Relaxed point defects in Pb2Ti3O8 (C2/m)

Each is one defect in a periodic cell, named by the atoms that it adds and removes. Nearby atoms may have rearranged, and its site needn't be the most stable one. Unless it was free, the lattice is the bulk crystal's, which may come from another functional.

One Ti vacancy (O48Pb12Ti17), relaxed in r2SCAN+rVV10:
77
Lattice="3.5074 0 -9.6474 6.1068 8.9991 0.0283 15.7209 0 -9.5907" pbc="T T T"
Ti 18.518 4.326 -16.736
O 20.017 3.421 -16.558
O 23.475 8.688 -16.096
Pb 15.558 2.819 -15.19
Pb 21.634 6.236 -15.152
O 18.642 4.837 -14.885
O 18.606 7.52 -14.916
Ti 17.344 6.039 -14.459
O 15.918 7.446 -13.935
O 16.862 1.414 -13.81
O 16.161 4.617 -13.841
Pb 13.434 0.045 -13.624
O 11.64 2.917 -12.55
O 17.74 6.171 -12.516
O 11.599 0.032 -12.308
O 18.095 3.168 -12.1
O 11.922 5.835 -12.062
Ti 10.38 1.484 -12.044
Ti 10.624 4.564 -11.963
Ti 16.48 7.565 -11.952
Ti 16.957 1.557 -11.936
Ti 16.821 4.448 -11.94
O 9.047 0.019 -11.799
O 15.635 2.908 -11.681
O 9.141 2.975 -11.608
O 15.317 6.076 -11.468
O 15.816 0.03 -11.387
Pb 13.42 8.951 -10.409
Pb 19.796 6.2 -10.28
O 5.55 1.234 -10.184
O 10.739 1.562 -10.184
Pb 13.906 2.733 -10.105
O 10.813 4.247 -10.138
O 17.133 4.834 -10.105
O 16.943 7.525 -10.1
O 11.527 7.658 -10.099
Ti 9.439 2.981 -9.711
Ti 15.731 6.036 -9.571
Ti 4.023 0.062 -9.376
O 8.142 1.559 -9.181
O 8.245 4.372 -9.138
O 14.639 4.577 -9.078
O 14.259 7.416 -9.149
O 15.42 1.587 -9.042
O 8.76 7.744 -9.04
Pb 11.685 0.107 -8.773
Pb 12.079 5.785 -8.79
Pb 5.805 3.124 -8.69
O 9.877 2.883 -7.772
O 15.994 6.219 -7.66
O 10.648 8.58 -7.556
O 9.862 0.041 -7.444
O 10.159 5.787 -7.408
Ti 8.634 1.463 -7.195
Ti 8.877 4.528 -7.198
Ti 8.994 7.435 -7.163
Ti 14.723 7.547 -7.129
O 7.284 0.072 -6.981
O 13.567 3.234 -7.022
O 7.657 6.004 -7.013
O 7.431 2.991 -6.736
O 13.425 6.221 -6.673
Pb 11.645 8.969 -5.603
O 9.028 1.569 -5.329
O 9.171 4.252 -5.342
O 9.702 7.551 -5.321
O 3.802 1.061 -5.074
Ti 7.792 3.028 -4.844
Ti 8.367 8.964 -4.795
O 6.42 1.622 -4.38
O 6.603 4.453 -4.297
Pb 4.263 3.142 -4.248
O 7.117 7.586 -4.133
Pb 10.29 5.796 -3.925
O 8.723 8.903 -2.688
Ti 7.249 7.455 -2.274
O 5.908 6.101 -2.092
